Relaxed structures: Pm-3m CsAu(110) on I-42d CuInSe2(110)

2 cells of CsAu(110) on 1 of CuInSe2(110), with [1-1-1] along [1-11]; the film is strained by −2.5% and −2.8% in the plane and +1.5% along its normal. The learned potential PET-MAD placed the film on the substrate, for up to three pairs of terminations. DFT then relaxed up to 6 Å on each side of the interface, with the rest of the substrate held and the rest of the film rigid, and the same atoms of each slab alone.

The interface (16 Au, 16 Cs, 11 Cu, 11 In and 22 Se atoms), relaxed in r2SCAN+rVV10:
76
Lattice="7.1032 0 0 -2.3901 6.689 0 0 0 60.48" pbc="T T F"
Se 2.552 0.927 7.937
Se 4.715 4.078 8.104
Cu 2.667 3.074 8.825
In -1.908 6.515 8.809
Cu 3.309 0.126 10.046
Se 1.193 4.343 10.149
In 5.916 3.265 10.251
Se 5.732 0.689 10.382
Se 2.285 0.762 12.15
In 2.359 3.377 12.273
Cu 4.705 6.684 12.257
Se 4.801 4.273 12.408
Se 5.988 0.937 14.198
In 3.552 0 14.322
Cu -1.195 3.345 14.322
Se 1.099 4.08 14.445
Se 4.65 4.08 16.244
In 0 0 16.367
Cu 2.357 3.345 16.367
Se 2.436 0.937 16.491
Se 1.241 4.282 18.289
Cu 3.552 0 18.413
In -1.195 3.345 18.413
Se 5.845 0.735 18.537
Se 2.294 0.735 20.335
Cu 0 0 20.459
In 2.357 3.345 20.459
Se 4.793 4.282 20.582
Se 5.988 0.937 22.381
In 3.552 0 22.504
Cu -1.195 3.345 22.504
Se 1.099 4.08 22.628
Se 4.628 4.074 24.388
In 4.711 6.673 24.537
Cu 2.325 3.364 24.599
Se 2.42 0.945 24.657
In 5.905 3.316 26.531
Se 1.233 4.272 26.552
Cu 1.052 6.665 26.6
Se 5.783 0.714 26.669
Cu -2 6.519 28.018
Se 2.451 0.703 28.613
Se 4.754 4.248 28.638
In 2.241 3.292 28.786
Au 2.685 4.813 31.124
Cs 4.691 1.667 31.194
Au 1.005 2.472 31.204
Cs -0.762 5.538 31.476
Cs 6.675 0.325 34.411
Au 3.15 0.45 34.369
Au 5.352 3.59 34.373
Cs 1.829 3.728 34.409
Au 0.695 2.024 37.393
Cs 4.247 2.024 37.393
Cs -0.5 5.369 37.393
Au 3.052 5.369 37.393
Au 3.069 0.352 40.415
Cs 6.62 0.352 40.415
Cs 1.874 3.696 40.415
Au 5.425 3.696 40.415
Au 0.695 2.024 43.438
Cs 4.247 2.024 43.438
Cs -0.5 5.369 43.438
Au 3.052 5.369 43.438
Au 3.069 0.352 46.46
Cs 6.62 0.352 46.46
Cs 1.874 3.696 46.46
Au 5.425 3.696 46.46
Cs 4.246 2.02 49.421
Cs -0.501 5.364 49.421
Au 0.695 2.023 49.518
Au 3.051 5.367 49.518
Au 3.064 0.349 52.336
Au 5.421 3.694 52.336
Cs 6.62 0.347 52.533
Cs 1.873 3.692 52.533

The strained slab of Pm-3m CsAu(110) alone (16 Au and 16 Cs atoms), relaxed in r2SCAN+rVV10:
32
Lattice="7.1032 0 0 -2.3901 6.689 0 0 0 34.56" pbc="T T F"
Cs 4.247 2.033 6.672
Cs -0.5 5.378 6.672
Au 0.691 2.034 6.871
Au 3.048 5.378 6.871
Au 3.066 0.363 9.689
Au 5.422 3.707 9.689
Cs 6.62 0.361 9.788
Cs 1.873 3.706 9.788
Au 0.695 2.036 12.748
Cs 4.246 2.036 12.748
Cs -0.5 5.38 12.748
Au 3.051 5.38 12.748
Au 3.068 0.364 15.77
Cs 6.62 0.364 15.77
Cs 1.873 3.708 15.77
Au 5.425 3.708 15.77
Au 0.695 2.036 18.793
Cs 4.246 2.036 18.793
Cs -0.5 5.38 18.793
Au 3.051 5.38 18.793
Au 3.068 0.364 21.815
Cs 6.62 0.364 21.815
Cs 1.873 3.708 21.815
Au 5.425 3.708 21.815
Cs 4.245 2.032 24.776
Cs -0.501 5.376 24.776
Au 0.695 2.035 24.873
Au 3.051 5.379 24.873
Au 3.064 0.361 27.691
Au 5.42 3.706 27.691
Cs 6.619 0.359 27.888
Cs 1.873 3.704 27.888
